Relaxed point defects in Y2Pt2O7 (Fd-3m)

Each is one defect in a periodic cell, named by the atoms that it adds and removes. Nearby atoms may have rearranged, and its site needn't be the most stable one. Unless it was free, the lattice is the bulk crystal's, which may come from another functional.

O in place of one Y atom (O57Pt16Y15, charge -1, atomic moments summing to 1.8 μB), loosely relaxed in r2SCAN:
88
Lattice="0 10.1853 0 -10.1853 0 0 0 0 10.1853" pbc="T T T"
Pt -5.1 0.012 0.012
Pt -2.562 2.584 0.007
Pt -10.171 5.092 0.003
Y -5.089 5.102 0.007
Pt -7.615 7.623 0.005
Y -2.526 7.717 0.08
O -1.281 3.852 0.914
O -6.345 8.897 0.916
O -8.862 1.318 1.32
O -6.016 1.278 1.278
O -3.815 3.474 1.292
O -8.904 4.169 1.274
O -0.895 6.35 1.293
O -6.704 6.357 1.285
O -3.816 6.37 1.293
O -3.873 9.293 1.337
O -1.77 1.416 1.415
O -8.782 8.413 1.412
O -6.355 3.822 1.632
O -1.429 8.746 1.869
Pt -5.099 2.547 2.547
Y -0.015 2.475 2.475
Pt -7.632 5.077 2.543
Y -7.697 10.179 2.481
Pt -2.563 0.008 2.585
Y -2.536 5.096 2.56
Pt -10.172 7.628 2.568
Y -5.092 7.642 2.563
O -3.819 1.291 3.47
O -8.891 6.365 3.452
O -6.356 1.623 3.821
O -8.559 3.819 3.82
O -4.169 3.822 3.821
O -1.263 3.821 3.821
O -6.354 6.004 3.821
O -1.254 6.72 3.845
O -9.267 8.896 3.847
O -6.357 8.925 3.822
O -1.282 0.912 3.852
O -3.462 8.915 3.855
O -8.904 1.275 4.166
O -3.8 6.374 4.193
Pt -10.171 0.003 5.092
Y -5.089 0.007 5.102
Pt -7.631 2.543 5.077
Y -2.536 2.561 5.096
Y -10.17 5.08 5.081
Pt -5.075 5.097 5.097
Y -7.597 7.636 5.076
Pt -2.519 7.653 5.124
O -6.355 3.822 6.009
O -1.236 8.924 6.009
O -0.895 1.294 6.349
O -8.859 6.336 6.335
O -8.867 9.277 6.331
O -6.703 1.287 6.358
O -3.817 1.295 6.368
O -8.889 3.456 6.369
O -3.801 4.197 6.375
O -5.978 6.371 6.372
O -1.58 6.377 6.375
O -3.806 8.584 6.372
O -1.253 3.848 6.723
O -6.347 8.906 6.73
Pt -7.613 0.004 7.623
Pt -10.173 2.568 7.629
Y -5.091 2.564 7.643
Y -7.597 5.075 7.637
Y -10.002 7.648 7.646
Pt -5.061 7.65 7.65
Y -2.531 0.074 7.712
Pt -2.518 5.124 7.653
O -8.791 1.405 8.414
O -1.527 8.548 8.55
O -3.807 6.372 8.576
O -1.44 1.871 8.738
O -8.451 8.804 8.806
O -6.345 0.912 8.897
O -9.268 3.847 8.896
O -6.358 3.82 8.928
O -3.462 3.857 8.917
O -1.236 6.006 8.923
O -6.35 6.727 8.905
O -4.184 8.934 8.933
O -3.873 1.337 9.289
O -8.869 6.332 9.274
O -1.442 9.601 9.596
Y -7.702 2.475 10.173

O in place of one Y atom (O57Pt16Y15, charge -5), loosely relaxed in r2SCAN:
88
Lattice="0 10.1853 0 -10.1853 0 0 0 0 10.1853" pbc="T T T"
Y -2.493 7.693 0.014
Y -7.827 2.359 0.099
O -9.283 0.903 0.894
O -1.305 3.806 0.874
O -6.382 8.882 0.876
O -5.965 1.241 1.237
O -8.946 4.221 1.238
O -1.759 1.316 1.314
O -3.828 3.455 1.258
O -3.837 6.347 1.252
O -0.936 6.317 1.262
O -6.73 6.356 1.255
O -8.881 8.433 1.302
O -3.87 9.248 1.263
O -6.219 3.965 1.654
O -1.441 8.745 1.705
O -7.94 2.25 2.247
Y -7.825 0.105 2.359
Y -10.086 2.357 2.355
Pt -5.1 2.545 2.543
Y -2.538 5.045 2.504
Pt -7.639 5.087 2.543
Y -5.14 7.645 2.503
Pt -0.027 7.601 2.528
Pt -2.587 10.158 2.528
O -3.828 1.259 3.45
O -8.924 6.36 3.448
O -1.305 0.871 3.804
O -4.17 3.808 3.807
O -1.265 3.766 3.765
O -6.374 6.014 3.805
O -1.315 6.67 3.812
O -9.311 8.882 3.802
O -6.42 8.919 3.763
O -3.513 8.866 3.81
O -6.22 1.649 3.961
O -8.527 3.973 3.97
O -3.848 6.336 4.141
O -8.947 1.241 4.216
Y -2.538 2.505 5.043
Y -7.68 7.646 5.043
Pt -7.638 2.545 5.082
Pt -5.111 5.072 5.07
Y -0.02 5.061 5.06
Pt -2.581 7.603 5.082
Y -5.124 10.163 5.06
Pt -0.032 10.153 5.075
O -6.373 3.808 6.015
O -1.308 8.875 5.99
O -3.837 1.254 6.344
O -0.937 1.263 6.315
O -3.847 4.146 6.334
O -8.93 6.348 6.345
O -6.038 6.337 6.334
O -1.641 6.343 6.343
O -3.842 8.542 6.341
O -8.921 9.247 6.314
O -6.73 1.258 6.354
O -8.921 3.452 6.357
O -1.311 3.813 6.672
O -6.372 8.871 6.673
Y -5.14 2.504 7.644
Pt -0.027 2.53 7.598
Y -7.68 5.045 7.644
Pt -2.579 5.081 7.602
Pt -5.103 7.604 7.603
Pt -7.656 10.157 7.597
Y -2.492 0.014 7.692
Y -10.169 7.693 7.692
O -8.879 1.306 8.425
O -3.844 6.339 8.536
O -1.441 1.702 8.743
O -8.485 8.749 8.746
O -1.386 8.799 8.799
O -6.38 0.872 8.878
O -9.311 3.805 8.878
O -6.419 3.765 8.918
O -3.513 3.81 8.865
O -1.308 5.988 8.876
O -6.373 6.671 8.866
O -4.199 8.876 8.877
O -3.869 1.264 9.243
O -8.92 6.315 9.243
Pt -2.586 2.53 10.156
Y -5.124 5.062 10.162
Pt -0.032 5.076 10.151
Pt -7.656 7.601 10.155
Pt -5.109 10.154 10.152

O in place of one Y atom (O57Pt16Y15, charge -4, atomic moments summing to 0.9 μB), loosely relaxed in r2SCAN:
88
Lattice="0 10.1853 0 -10.1853 0 0 0 0 10.1853" pbc="T T T"
Y -7.775 2.41 0.006
Y -2.486 7.699 0.018
O -1.311 3.82 0.879
O -6.365 8.875 0.879
O -9.223 0.962 0.959
O -5.967 1.233 1.229
O -8.953 4.218 1.229
O -1.756 1.339 1.337
O -3.838 3.457 1.259
O -6.728 6.347 1.259
O -3.837 6.347 1.252
O -0.934 6.325 1.266
O -8.848 8.43 1.335
O -3.861 9.251 1.266
O -6.281 3.904 1.621
O -1.409 8.777 1.698
O -8.053 2.133 2.128
Y -7.774 0.012 2.409
Y -10.174 2.411 2.409
Pt -5.11 2.533 2.531
Pt -7.653 5.075 2.53
Y -2.552 5.057 2.51
Y -5.128 7.633 2.51
Pt -0.026 7.603 2.537
Pt -2.582 10.159 2.537
O -3.838 1.26 3.451
O -8.925 6.347 3.451
O -1.311 0.877 3.819
O -4.188 3.803 3.802
O -1.279 3.776 3.775
O -6.382 5.997 3.802
O -1.314 6.676 3.809
O -9.308 8.875 3.818
O -6.409 8.906 3.774
O -3.509 8.87 3.809
O -6.284 1.616 3.898
O -8.568 3.902 3.899
O -3.847 6.338 4.146
O -8.953 1.232 4.213
Pt -7.652 2.533 5.072
Y -2.551 2.512 5.055
Pt -5.114 5.07 5.068
Y -0.021 5.067 5.065
Y -7.674 7.633 5.056
Pt -2.575 7.61 5.083
Y -5.118 10.163 5.065
Pt -0.033 10.152 5.083
O -6.381 3.804 5.999
O -1.306 8.879 5.997
O -6.728 1.262 6.344
O -3.837 1.254 6.344
O -0.934 1.267 6.323
O -8.922 3.457 6.345
O -3.846 4.152 6.337
O -8.93 6.347 6.345
O -6.033 6.339 6.337
O -1.641 6.344 6.342
O -3.841 8.544 6.342
O -8.918 9.25 6.323
O -1.312 3.811 6.678
O -6.374 8.873 6.678
Y -5.127 2.512 7.631
Pt -0.026 2.538 7.6
Y -7.673 5.058 7.631
Pt -2.575 5.084 7.608
Pt -5.101 7.61 7.609
Pt -7.647 10.159 7.6
Y -2.486 0.019 7.698
Y -10.166 7.699 7.698
O -8.846 1.339 8.422
O -3.844 6.341 8.538
O -1.407 1.696 8.776
O -8.489 8.778 8.776
O -1.375 8.809 8.809
O -6.364 0.876 8.871
O -9.308 3.821 8.871
O -6.41 3.775 8.905
O -3.509 3.81 8.869
O -1.306 5.994 8.879
O -6.375 6.676 8.869
O -4.19 8.879 8.879
O -3.86 1.267 9.245
O -8.918 6.325 9.245
Pt -2.582 2.538 10.157
Y -5.118 5.067 10.162
Pt -0.033 5.085 10.15
Pt -7.647 7.603 10.158
Pt -5.1 10.152 10.15

O in place of one Pt atom (O57Pt15Y16, charge -2), loosely relaxed in r2SCAN:
88
Lattice="0 10.1853 0 -10.1853 0 0 0 0 10.1853" pbc="T T T"
Y -7.653 2.568 0.007
Pt -0.001 5.073 0.006
Pt -7.669 7.639 0.003
Y -2.564 7.632 0.015
O -1.292 3.791 0.897
O -6.38 8.895 0.928
O -3.874 3.434 1.159
O -6.749 6.33 1.205
O -8.933 1.256 1.252
O -6.096 1.259 1.256
O -1.672 1.265 1.265
O -8.919 4.121 1.275
O -0.926 6.339 1.285
O -3.829 6.351 1.327
O -8.94 8.558 1.278
O -3.855 9.25 1.266
O -6.341 3.84 1.64
O -1.28 8.897 1.601
Y -10.15 2.547 2.542
Pt -5.071 2.513 2.511
Y -2.594 4.968 2.532
Pt -7.641 5.123 2.542
Y -5.212 7.584 2.539
Pt -0.022 7.626 2.547
Pt -2.57 10.133 2.529
Y -7.654 0.015 2.568
O -3.875 1.16 3.428
O -8.966 6.339 3.451
O -3.979 3.674 3.674
O -6.419 6.165 3.713
O -1.293 0.895 3.789
O -6.341 1.641 3.838
O -8.533 3.847 3.843
O -1.215 3.803 3.803
O -1.292 6.705 3.825
O -3.48 8.799 3.789
O -9.281 8.905 3.809
O -6.371 8.955 3.827
O -8.919 1.278 4.119
O -3.649 6.145 4.425
Y -2.592 2.53 4.964
Pt -0.001 0.008 5.069
Pt -7.64 2.547 5.119
Y -10.181 5.085 5.083
Y -7.557 7.533 5.082
Pt -2.516 7.631 5.137
Y -5.094 10.171 5.091
O -4.411 5.487 5.498
O -1.291 8.971 6.01
O -6.419 3.725 6.151
O -3.661 4.404 6.171
O -6.746 1.213 6.328
O -3.828 1.327 6.346
O -0.923 1.288 6.338
O -8.965 3.457 6.337
O -8.96 6.357 6.35
O -1.563 6.421 6.422
O -3.831 8.569 6.379
O -8.926 9.274 6.362
O -6.217 6.507 6.501
O -1.289 3.828 6.708
O -6.342 8.985 6.751
Y -7.558 5.091 7.53
Pt -7.664 0.008 7.637
Y -2.564 0.02 7.631
Y -5.204 2.557 7.568
Pt -0.021 2.551 7.626
Pt -2.514 5.133 7.635
Y -10.149 7.65 7.644
Pt -5.144 7.677 7.675
O -8.938 1.281 8.552
O -3.833 6.378 8.566
O -3.476 3.79 8.806
O -6.375 0.933 8.889
O -1.278 1.6 8.898
O -9.279 3.813 8.903
O -6.369 3.83 8.949
O -8.583 8.938 8.934
O -4.131 8.936 8.933
O -1.289 8.904 8.902
O -1.288 6.014 8.966
O -6.347 6.751 8.979
O -3.852 1.269 9.243
O -8.928 6.365 9.264
Pt -2.57 2.529 10.135
Pt -5.115 0.002 10.182
Y -5.095 5.092 10.172
Y -0.022 10.181 10.179

O in place of one Pt atom (O57Pt15Y16, charge -4), loosely relaxed in r2SCAN:
88
Lattice="0 10.1853 0 -10.1853 0 0 0 0 10.1853" pbc="T T T"
Y -10.173 0.001 0.005
Pt -5.076 0.011 0.019
Pt -2.531 2.555 0.023
Y -5.096 5.118 0
Y -2.534 7.631 0.01
O -1.267 3.832 0.925
O -6.356 8.903 0.922
O -3.838 3.461 1.245
O -8.918 4.107 1.238
O -6.751 6.309 1.173
O -8.906 1.273 1.254
O -6.075 1.27 1.252
O -1.612 1.263 1.272
O -3.82 6.366 1.251
O -0.912 6.364 1.271
O -8.923 8.557 1.268
O -3.818 9.277 1.303
O -6.341 3.838 1.617
O -1.26 8.925 1.636
Pt -5.072 2.534 2.533
Y -0.015 2.553 2.543
Pt -7.656 5.114 2.507
Y -7.622 10.164 2.534
Pt -2.54 0.007 2.56
Pt -0.002 7.628 2.55
Y -2.675 5.102 2.689
Y -5.056 7.573 2.656
O -8.982 6.297 3.434
O -3.843 1.238 3.458
O -6.477 6.258 3.606
O -4.091 3.744 3.748
O -1.289 0.914 3.841
O -6.36 1.574 3.803
O -8.581 3.743 3.757
O -1.255 3.825 3.836
O -9.259 8.874 3.833
O -6.344 8.967 3.843
O -1.226 6.72 3.851
O -3.436 8.968 3.864
O -8.972 1.213 4.068
O -3.738 6.46 4.084
Y -5.075 0.001 5.107
Pt -7.694 2.415 5.071
Y -2.687 2.691 5.102
Y -10.132 5.055 5.085
Y -7.501 7.518 5.077
Pt -2.519 7.649 5.078
Pt -0.001 10.163 5.093
O -6.612 4.766 5.349
O -6.398 3.513 6.022
O -1.236 8.908 6.088
O -6.735 1.204 6.346
O -8.932 3.404 6.328
O -1.625 6.336 6.346
O -3.805 1.246 6.381
O -0.908 1.266 6.371
O -8.936 6.375 6.358
O -3.794 8.585 6.374
O -8.882 9.263 6.363
O -3.777 4.059 6.499
O -6.021 6.572 6.482
O -1.231 3.839 6.734
O -6.303 9.001 6.767
Y -7.434 5.139 7.433
Pt -10.179 2.545 7.639
Y -10.165 7.621 7.631
Y -2.512 10.175 7.627
Pt -7.634 0.002 7.65
Y -4.981 2.599 7.656
Pt -2.529 5.075 7.657
Pt -5.076 7.723 7.695
O -8.918 1.27 8.569
O -3.809 6.377 8.569
O -6.349 0.924 8.91
O -1.262 1.629 8.931
O -9.253 3.832 8.883
O -6.336 3.837 8.897
O -1.241 6.069 8.915
O -8.567 8.933 8.93
O -1.24 8.914 8.927
O -3.432 3.861 8.988
O -6.324 6.769 8.952
O -4.045 8.971 8.98
O -8.883 6.36 9.242
O -3.814 1.304 9.284
Y -7.633 2.575 10.164
Pt -10.169 5.095 10.171
Pt -7.641 7.64 10.178

O in place of one Pt atom (O57Pt15Y16, charge -1, atomic moments summing to 0.9 μB), loosely relaxed in r2SCAN:
88
Lattice="0 10.1853 0 -10.1853 0 0 0 0 10.1853" pbc="T T T"
Y -7.65 2.56 0.015
Pt -10.183 5.073 0.012
Pt -7.663 7.636 0.003
Y -2.559 7.631 0.022
O -1.285 3.784 0.895
O -6.381 8.894 0.929
O -3.87 3.434 1.156
O -6.743 6.331 1.215
O -8.937 1.256 1.253
O -6.091 1.258 1.256
O -1.674 1.265 1.263
O -8.905 4.138 1.283
O -0.927 6.338 1.284
O -3.828 6.351 1.329
O -8.934 8.552 1.276
O -3.854 9.245 1.259
O -1.278 8.897 1.6
O -6.337 3.843 1.664
Y -10.157 2.545 2.542
Pt -5.062 2.513 2.511
Y -2.585 4.966 2.528
Y -5.192 7.595 2.543
Pt -0.022 7.625 2.541
Pt -2.571 10.134 2.523
Y -7.651 0.019 2.559
Pt -7.631 5.127 2.56
O -3.871 1.158 3.429
O -8.969 6.343 3.459
O -3.988 3.678 3.677
O -6.424 6.167 3.746
O -1.286 0.893 3.783
O -6.337 1.663 3.84
O -1.206 3.808 3.808
O -1.3 6.707 3.821
O -3.478 8.795 3.788
O -9.283 8.91 3.804
O -6.371 8.957 3.824
O -8.51 3.859 3.856
O -8.906 1.285 4.135
O -3.668 6.139 4.428
Y -2.583 2.529 4.964
Y -7.614 7.582 5.047
Pt -10.182 0.014 5.072
Pt -7.632 2.563 5.125
Y -0.001 5.093 5.091
Pt -2.517 7.626 5.136
Y -5.093 10.184 5.083
O -4.439 5.449 5.45
O -1.29 8.966 5.996
O -3.67 4.422 6.147
O -6.422 3.752 6.16
O -6.742 1.22 6.33
O -3.827 1.331 6.347
O -0.927 1.286 6.337
O -8.967 3.465 6.342
O -8.929 6.365 6.361
O -1.557 6.422 6.421
O -3.829 8.557 6.378
O -8.925 9.273 6.361
O -6.202 6.512 6.506
O -1.297 3.824 6.709
O -6.344 8.973 6.738
Pt -7.661 0.007 7.634
Y -2.56 0.025 7.628
Y -5.19 2.55 7.588
Pt -0.021 2.544 7.624
Y -7.613 5.05 7.579
Pt -2.516 5.137 7.626
Y -10.15 7.655 7.651
Pt -5.132 7.658 7.655
O -8.934 1.278 8.546
O -3.83 6.378 8.552
O -3.476 3.791 8.796
O -6.379 0.93 8.891
O -1.278 1.598 8.895
O -9.282 3.808 8.907
O -8.577 8.934 8.931
O -4.174 8.921 8.917
O -1.299 8.902 8.9
O -6.37 3.826 8.955
O -1.29 5.999 8.963
O -6.348 6.737 8.967
O -3.853 1.263 9.239
O -8.926 6.364 9.266
Pt -2.571 2.524 10.133
Pt -5.123 0.002 10.184
Y -5.093 5.085 10.182
Y -0.023 10.18 10.177

O in place of one Pt atom (O57Pt15Y16, charge -3, atomic moments summing to 0.9 μB), loosely relaxed in r2SCAN:
88
Lattice="0 10.1853 0 -10.1853 0 0 0 0 10.1853" pbc="T T T"
Y -10.176 0.001 0.001
Pt -2.519 2.55 0.018
Y -5.093 5.104 0.007
Y -2.535 7.62 0.009
Pt -5.079 10.175 0.006
O -1.273 3.838 0.926
O -6.36 8.901 0.919
O -6.056 1.256 1.242
O -3.827 3.45 1.245
O -8.919 4.112 1.242
O -6.741 6.331 1.196
O -3.825 6.362 1.25
O -8.909 1.276 1.263
O -1.602 1.265 1.273
O -0.915 6.361 1.274
O -8.921 8.561 1.26
O -3.814 9.263 1.287
O -6.344 3.836 1.621
O -1.266 8.921 1.624
Pt -5.063 2.53 2.528
Y -0.015 2.565 2.54
Pt -7.654 5.125 2.509
Pt -0.007 7.636 2.539
Y -7.619 10.176 2.528
Pt -2.54 0.003 2.553
Y -2.688 5.099 2.686
Y -5.067 7.564 2.654
O -8.977 6.322 3.434
O -3.839 1.236 3.456
O -6.472 6.219 3.649
O -1.285 0.921 3.834
O -6.365 1.599 3.804
O -4.115 3.75 3.756
O -8.556 3.802 3.798
O -1.263 3.822 3.828
O -1.239 6.724 3.832
O -9.267 8.9 3.817
O -6.359 8.961 3.834
O -3.449 8.962 3.848
O -8.944 1.259 4.111
O -3.767 6.445 4.111
Y -7.583 7.554 5.036
Y -5.085 0 5.102
Pt -7.669 2.472 5.074
Y -2.688 2.677 5.096
Y 0.001 5.079 5.083
Pt -2.529 7.648 5.062
Pt -10.184 10.183 5.096
O -6.292 4.814 5.415
O -6.294 3.532 6.024
O -1.238 8.918 6.066
O -8.894 3.447 6.35
O -1.64 6.339 6.341
O -8.951 6.359 6.35
O -6.731 1.231 6.35
O -3.807 1.234 6.376
O -0.905 1.281 6.367
O -3.813 8.552 6.359
O -8.882 9.267 6.356
O -3.768 4.06 6.496
O -6.179 6.546 6.504
O -1.219 3.839 6.727
O -6.307 8.982 6.755
Pt -7.629 0.001 7.643
Pt -10.169 2.55 7.636
Y -7.573 5.123 7.559
Y -10.181 7.632 7.623
Y -2.514 10.167 7.614
Y -4.956 2.58 7.682
Pt -2.52 5.062 7.657
Pt -5.088 7.668 7.669
O -8.908 1.272 8.564
O -3.817 6.35 8.552
O -6.344 0.915 8.903
O -1.253 1.63 8.915
O -9.248 3.836 8.887
O -6.348 3.831 8.887
O -1.237 6.073 8.915
O -8.562 8.922 8.915
O -4.096 8.924 8.93
O -1.253 8.915 8.924
O -3.428 3.852 8.989
O -6.319 6.746 8.967
O -8.874 6.35 9.239
O -3.79 1.269 9.283
Y -7.623 2.559 10.177
Pt -10.174 5.095 10.176
Pt -7.636 7.642 10.177

Y in place of one O atom (O55Pt16Y17, charge +1), loosely relaxed in r2SCAN:
88
Lattice="0 10.1853 0 -10.1853 0 0 0 0 10.1853" pbc="T T T"
Pt -7.617 7.67 0.017
O -1.249 3.844 0.897
O -6.413 9.067 0.949
O -3.709 9.351 1.111
O -1.53 1.306 1.24
O -3.781 3.557 1.233
O -0.913 6.374 1.234
O -8.824 1.257 1.287
O -8.927 4.186 1.261
O -6.725 6.371 1.285
O -3.816 6.385 1.276
O -8.961 8.519 1.269
O -6.435 3.808 1.516
O -1.234 8.905 1.625
Y -5.189 0.143 2.404
Pt -2.434 0.04 2.504
Y -10.159 2.591 2.51
Pt -5.105 2.682 2.451
Pt -7.654 5.066 2.53
Y -2.524 5.075 2.547
Pt -0.035 7.579 2.549
Y -5.165 7.347 2.626
Y -8.092 10.01 2.719
O -3.708 1.434 3.381
O -8.917 6.333 3.471
O -6.414 1.598 3.662
O -3.512 8.994 3.735
O -1.233 0.919 3.825
O -8.545 3.792 3.799
O -1.206 3.809 3.794
O -1.296 6.69 3.815
O -6.395 8.94 3.791
O -6.392 5.948 3.863
O -3.944 4 3.958
O -9.378 8.771 3.96
O -8.961 1.276 4.21
O -3.87 6.449 4.212
Pt -7.617 2.527 5.059
Y -2.554 2.61 5.081
Y -10.177 5.081 5.089
Pt -2.554 7.672 5.058
Pt -5.049 5.107 5.154
Y -7.64 7.573 5.158
Pt -0.034 10.182 5.152
Y -5.165 10.102 5.384
O -6.314 3.771 5.985
O -1.296 8.915 6.039
O -3.815 1.268 6.345
O -1.644 6.398 6.332
O -3.87 8.517 6.281
O -6.725 1.259 6.359
O -0.912 1.311 6.357
O -8.854 3.463 6.353
O -3.824 4.194 6.439
O -6.11 6.33 6.399
O -8.935 6.352 6.379
O -8.918 9.259 6.399
O -1.23 3.852 6.696
O -6.393 8.866 6.782
Pt -10.163 2.564 7.615
Y -5.063 2.578 7.639
Y -7.629 5.093 7.636
Pt -2.51 5.101 7.629
Pt -5.05 7.576 7.622
Pt -7.654 0.016 7.664
Y -10.177 7.641 7.65
Y -2.522 10.183 7.657
O -8.927 1.285 8.544
O -3.823 6.292 8.537
O -3.945 8.773 8.729
O -6.433 1.029 8.921
O -1.248 1.649 8.887
O -9.245 3.82 8.911
O -6.346 3.839 8.891
O -3.421 3.83 8.9
O -1.231 6.035 8.879
O -8.545 8.932 8.939
O -1.206 8.936 8.923
O -6.314 6.745 8.958
O -3.781 1.311 9.175
O -8.854 6.377 9.268
Pt -5.105 0.093 10.05
Y -10.16 0.035 10.14
Y -7.655 2.587 10.142
Y -2.556 7.649 10.121
Pt -2.514 2.575 10.157
Pt -10.164 5.115 10.167
Y -5.063 5.091 10.152

Y in place of one O atom (O55Pt16Y17, charge +3), loosely relaxed in r2SCAN:
88
Lattice="0 10.1853 0 -10.1853 0 0 0 0 10.1853" pbc="T T T"
Pt -7.611 7.683 0.028
O -1.243 3.85 0.878
O -6.353 9.097 0.982
O -3.652 9.413 1.096
O -1.515 1.322 1.222
O -3.774 3.568 1.194
O -8.922 4.186 1.241
O -0.916 6.381 1.236
O -8.823 1.265 1.28
O -6.735 6.356 1.285
O -3.827 6.396 1.278
O -8.939 8.525 1.286
O -6.401 3.798 1.532
O -1.204 8.912 1.624
Pt -5.054 2.638 2.385
Pt -2.386 0.054 2.49
Y -10.156 2.592 2.514
Pt -7.667 5.046 2.53
Y -2.495 5.097 2.508
Pt -0.023 7.585 2.553
Y -5.095 10.178 2.559
Y -5.199 7.241 2.674
Y -8.054 10.029 2.701
O -3.648 1.454 3.314
O -8.935 6.306 3.458
O -6.353 1.567 3.634
O -3.491 8.992 3.742
O -1.202 0.921 3.817
O -8.555 3.772 3.791
O -1.26 3.815 3.789
O -4.159 3.887 3.81
O -1.304 6.705 3.809
O -6.367 8.893 3.839
O -6.458 5.917 3.907
O -9.352 8.778 3.952
O -8.938 1.258 4.204
O -3.824 6.356 4.201
Pt -7.612 2.516 5.047
Y -2.539 2.572 5.077
Pt -5.088 5.063 5.122
Y -0.009 5.077 5.088
Pt -2.557 7.659 5.072
Pt -0.022 10.178 5.146
Y -7.681 7.566 5.163
Y -5.201 10.05 5.493
O -6.348 3.78 5.988
O -1.303 8.922 6.025
O -3.827 1.266 6.333
O -0.916 1.31 6.348
O -8.859 3.446 6.326
O -1.634 6.402 6.328
O -6.734 1.26 6.375
O -3.785 4.181 6.354
O -8.946 6.344 6.386
O -6.025 6.32 6.41
O -3.823 8.528 6.377
O -8.935 9.273 6.426
O -1.245 3.849 6.691
O -6.46 8.82 6.817
Y -2.494 0.036 7.634
Pt -10.166 2.572 7.602
Y -5.062 2.614 7.609
Y -7.637 5.098 7.631
Pt -2.516 5.118 7.611
Pt -7.667 0.016 7.686
Pt -5.087 7.605 7.668
Y -0.008 7.642 7.653
O -8.922 1.305 8.545
O -3.784 6.374 8.551
O -4.158 8.918 8.843
O -6.401 1.013 8.934
O -1.243 1.666 8.88
O -9.255 3.848 8.883
O -6.347 3.843 8.886
O -3.422 3.85 8.879
O -1.245 6.039 8.881
O -1.26 8.94 8.915
O -6.348 6.741 8.951
O -8.555 8.94 8.96
O -3.774 1.35 9.162
O -8.859 6.405 9.285
Y -10.157 0.031 10.139
Pt -5.054 0.158 10.093
Y -7.698 2.618 10.113
Pt -2.501 2.592 10.138
Y -5.062 5.12 10.116
Pt -10.165 5.129 10.159
Y -2.538 7.652 10.158

Y in place of one O atom (O55Pt16Y17, charge +5), loosely relaxed in r2SCAN:
88
Lattice="0 10.1853 0 -10.1853 0 0 0 0 10.1853" pbc="T T T"
Pt -2.502 2.544 0.001
Pt -7.641 7.684 0.001
O -1.242 3.839 0.884
O -6.346 8.944 0.884
O -6.023 1.354 1.192
O -8.832 4.163 1.192
O -1.451 1.244 1.302
O -3.777 3.475 1.264
O -0.909 6.306 1.273
O -6.71 6.408 1.264
O -3.81 6.375 1.264
O -8.942 8.735 1.302
O -3.88 9.277 1.273
O -6.319 3.866 1.599
O -1.415 8.771 1.681
Y -7.199 0.007 2.54
Pt -5.074 2.584 2.515
Y -10.178 2.987 2.54
Pt -7.602 5.112 2.515
Y -2.622 5.102 2.555
Pt -0.023 7.506 2.568
Y -5.084 7.563 2.555
Pt -2.679 10.163 2.568
Y -0.02 10.166 2.566
O -3.879 1.273 3.455
O -8.913 6.306 3.455
O -6.345 1.662 3.787
O -8.523 3.84 3.787
O -4.175 3.815 3.82
O -1.292 3.864 3.838
O -6.371 6.01 3.82
O -1.285 6.65 3.831
O -6.322 8.894 3.838
O -3.536 8.901 3.831
O -1.415 0.866 3.961
O -8.941 1.244 3.998
O -9.32 8.771 3.96
O -3.82 6.365 4.194
Pt -7.64 2.546 5.047
Y -2.582 2.591 5.128
Pt -5.103 5.082 5.091
Y -7.595 7.603 5.129
Pt -2.544 7.642 5.09
Y -0.009 5.102 5.168
Y -5.084 10.177 5.168
Pt -0.023 10.163 5.225
O -6.388 3.798 5.98
O -1.285 8.901 6.082
O -6.711 1.282 6.323
O -8.904 3.474 6.323
O -3.81 1.282 6.356
O -0.908 1.273 6.426
O -3.833 4.183 6.378
O -8.904 6.375 6.356
O -6.002 6.352 6.378
O -1.648 6.365 6.365
O -3.82 8.537 6.365
O -8.913 9.277 6.426
O -1.274 3.815 6.721
O -6.371 8.911 6.721
Pt -7.601 0.03 7.62
Pt -10.155 2.584 7.62
Y -5.058 2.565 7.604
Y -7.62 5.128 7.604
Pt -2.546 5.083 7.647
Pt -5.102 7.639 7.647
Y -0.009 7.563 7.63
Y -2.622 10.177 7.63
O -3.833 6.353 8.548
O -8.831 1.354 8.57
O -6.32 0.947 8.866
O -1.241 1.662 8.892
O -3.433 3.798 8.933
O -9.239 3.866 8.866
O -6.326 3.859 8.872
O -1.274 6.01 8.916
O -6.388 6.752 8.933
O -8.523 8.944 8.892
O -4.176 8.911 8.916
O -1.292 8.894 8.868
O -3.778 1.281 9.257
O -8.905 6.408 9.257
Y -10.179 0.007 9.745
Pt -5.075 0.03 10.147
Y -7.508 2.677 10.055
Pt -10.156 5.111 10.147
Y -2.583 7.603 10.14
Y -5.058 5.127 10.166
